Relaxed point defects in PtBaSr (R3m)

Each is one defect in a periodic cell, named by the atoms that it adds and removes. Nearby atoms may have rearranged, and its site needn't be the most stable one. Unless it was free, the lattice is the bulk crystal's, which may come from another functional.

One interstitial H atom (Ba3HPt3Sr3), relaxed in r2SCAN with the lattice free:
10
Lattice="0 -2.5715 6.9349 -6.684 -3.8529 0.0015 0 -7.7058 0.0029" pbc="T T T"
Pt -4.389 -7.746 0.034
Pt -6.57 -3.893 0.032
Pt -2.138 -3.92 0.043
Sr -4.285 -10.273 1.639
Sr -6.675 -6.42 1.638
Sr -2.138 -6.585 1.657
H -2.138 -9.06 3.355
Ba -2.138 -3.801 5.22
Ba -6.664 -11.646 5.267
Ba -4.296 -7.793 5.266
